Relaxed point defects in HfZr3Fe6Al2 (Cm)

Each is one defect in a periodic cell, named by the atoms that it adds and removes. Nearby atoms may have rearranged, and its site needn't be the most stable one. Unless it was free, the lattice is the bulk crystal's, which may come from another functional.

One Hf vacancy (Al8Fe24Hf3Zr12, net moment 42.6 μB), relaxed in r2SCAN:
47
Lattice="-0.0114 5.1302 8.2646 0.0227 0 -16.5291 -8.7943 0 8.2612" pbc="T T T"
Fe 0.001 0 -16.443
Fe -1.457 0 -14.454
Zr -2.909 0 -11.928
Al -0.717 1.292 -10.273
Zr -3.089 0 -8.611
Fe -4.34 2.613 -8.207
Hf -1.47 2.55 -7.71
Fe -1.44 0 -6.206
Fe -8.096 1.298 -6.198
Fe -3.601 1.327 -6.196
Fe -5.815 2.623 -6.203
Fe -3.637 3.869 -6.199
Zr -5.84 0 -5.078
Zr -1.47 2.567 -4.657
Fe -8.742 0 -4.159
Fe -4.359 2.55 -4.196
Zr -2.945 0 -3.714
Zr -7.293 2.514 -3.701
Al -5.144 1.278 -2.093
Al -5.129 3.843 -2.108
Fe -7.342 0 -2.016
Al -0.733 1.286 -2.047
Fe -2.949 2.564 -2.043
Al -0.728 3.838 -2.009
Zr -2.938 0 -0.448
Zr -7.219 2.759 -0.363
Fe -8.753 0 0.063
Fe -4.351 2.517 0.058
Hf -5.908 0 0.508
Hf -1.481 2.58 0.555
Fe -8.05 1.29 2.052
Fe -3.648 1.261 2.066
Fe -5.827 2.508 2.062
Fe -8.107 3.832 2.067
Fe -3.612 3.803 2.069
Zr -5.894 0 3.564
Zr -1.481 2.563 3.607
Fe -8.77 0 4.088
Fe -4.37 2.581 4.069
Zr -7.305 2.616 4.564
Fe -7.353 0 6.137
Al -5.14 1.287 6.157
Fe -2.961 2.566 6.221
Al -0.744 3.844 6.218
Al -5.155 3.852 6.172
Zr -7.23 2.371 7.901
Fe -8.061 3.84 10.317

One Zr vacancy (Al8Fe24Hf4Zr11, net moment 42.6 μB), relaxed in r2SCAN:
47
Lattice="-0.0114 5.1302 8.2646 0.0227 0 -16.5291 -8.7943 0 8.2612" pbc="T T T"
Fe -1.454 0 -14.494
Fe 0.004 0 -12.48
Zr -2.923 0 -11.95
Al -0.72 1.286 -10.335
Zr -2.932 0 -8.683
Fe -8.741 0 -8.243
Fe -4.35 2.552 -8.202
Hf -1.469 2.569 -7.737
Hf -5.837 0 -7.348
Fe -1.441 0 -6.212
Fe -8.078 1.288 -6.222
Fe -3.617 1.315 -6.22
Fe -5.817 2.601 -6.214
Fe -3.639 3.865 -6.219
Zr -1.473 2.548 -4.687
Fe -4.352 2.603 -4.19
Zr -3.116 0 -3.787
Zr -7.21 2.359 -3.772
Al -0.73 1.292 -2.109
Fe -2.95 2.567 -2.068
Al -0.732 3.844 -2.071
Fe -7.336 0 -1.996
Al -5.129 1.286 -2.012
Al -5.144 3.851 -2.032
Zr -2.923 0 -0.465
Zr -7.297 2.613 -0.433
Fe -8.762 0 0.04
Fe -4.361 2.578 0.063
Hf -1.48 2.561 0.528
Hf -5.889 0 0.566
Fe -3.65 1.265 2.046
Fe -8.089 3.842 2.043
Fe -3.628 3.815 2.045
Fe -8.048 1.291 2.051
Fe -5.828 2.53 2.051
Zr -5.91 0 3.618
Zr -1.485 2.582 3.578
Fe -8.759 0 4.062
Fe -4.363 2.527 4.075
Zr -7.221 2.771 4.492
Fe -7.356 0 6.161
Al -5.155 1.279 6.233
Fe -2.961 2.563 6.196
Al -0.742 3.838 6.156
Al -5.141 3.844 6.253
Zr -7.309 2.517 7.832
Fe -8.059 3.839 10.315

One Fe vacancy (Al8Fe23Hf4Zr12, net moment 40.8 μB), relaxed in r2SCAN:
47
Lattice="-0.0114 5.1302 8.2646 0.0227 0 -16.5291 -8.7943 0 8.2612" pbc="T T T"
Fe -1.441 0 -14.497
Zr -2.893 0 -11.953
Al -0.695 1.287 -10.324
Zr -2.897 0 -8.704
Fe -8.744 0 -8.227
Fe -4.359 2.575 -8.235
Hf -5.851 0 -7.725
Hf -1.475 2.567 -7.722
Fe -1.451 0 -6.189
Fe -8.038 1.283 -6.202
Fe -3.644 1.282 -6.213
Fe -5.824 2.565 -6.209
Fe -3.642 3.848 -6.206
Zr -5.84 0 -4.739
Zr -1.478 2.564 -4.678
Fe -8.744 0 -4.199
Fe -4.365 2.555 -4.16
Zr -2.943 0 -3.687
Zr -7.31 2.615 -3.731
Al -5.156 1.273 -2.06
Al -0.733 1.291 -2.059
Fe -2.944 2.577 -2.054
Al -5.135 3.848 -2.059
Al -0.706 3.843 -2.059
Zr -2.944 0 -0.443
Zr -7.311 2.608 -0.406
Fe -4.371 2.555 0.029
Fe -8.74 0 0.06
Hf -1.487 2.563 0.543
Hf -5.84 0 0.609
Fe -8.046 1.281 2.042
Fe -3.654 1.282 2.059
Fe -5.835 2.566 2.056
Fe -8.049 3.847 2.063
Fe -3.655 3.848 2.052
Zr -5.863 0 3.591
Zr -1.489 2.567 3.587
Fe -8.763 0 4.091
Fe -4.376 2.575 4.105
Zr -7.321 2.516 4.534
Fe -7.35 0 6.208
Al -5.147 1.282 6.205
Fe -2.955 2.553 6.21
Al -0.744 3.839 6.205
Al -5.168 3.857 6.205
Zr -7.322 2.522 7.858
Fe -8.057 3.849 10.306

One Al vacancy (Al7Fe24Hf4Zr12, net moment 42.7 μB), relaxed in r2SCAN:
47
Lattice="-0.0114 5.1302 8.2646 0.0227 0 -16.5291 -8.7943 0 8.2612" pbc="T T T"
Al -0.733 1.285 -10.323
Fe -4.349 2.56 -8.223
Hf -1.477 2.567 -7.734
Fe -8.035 1.282 -6.215
Fe -3.647 1.274 -6.217
Fe -5.832 2.56 -6.209
Fe -3.645 3.845 -6.211
Fe -1.441 5.128 -6.213
Zr -5.872 0.003 -4.687
Zr -1.478 2.567 -4.716
Fe -4.348 2.555 -4.168
Zr -2.942 0.002 -3.712
Zr -7.315 2.574 -3.698
Zr -2.913 5.119 -3.697
Al -5.137 1.274 -2.06
Fe -2.904 2.498 -2.052
Al -0.731 3.742 -2.058
Al -5.126 3.848 -2.061
Zr -2.943 0.005 -0.418
Zr -7.319 2.574 -0.437
Zr -2.918 5.12 -0.434
Fe 0 0.05 0.012
Fe -4.355 2.554 0.036
Hf -5.883 0.002 0.547
Hf -5.866 5.125 0.55
Hf -1.491 2.572 0.585
Fe -5.844 2.562 2.049
Fe -8.045 1.281 2.053
Fe -3.66 1.274 2.063
Fe -8.045 3.845 2.058
Fe -3.657 3.847 2.055
Fe -1.452 5.128 2.059
Zr -1.49 2.568 3.6
Fe -8.785 0.043 4.117
Fe -4.366 2.561 4.09
Fe -8.765 5.119 4.099
Zr -7.309 2.561 4.553
Fe -7.378 0.051 6.206
Al -5.134 1.273 6.202
Fe -2.955 2.58 6.21
Al -5.142 3.847 6.204
Al -0.76 3.916 6.205
Fe -7.363 5.104 6.207
Zr -7.317 2.558 7.837
Fe -8.77 5.119 8.294
Fe -8.055 3.844 10.31
Zr -5.877 5.124 11.839
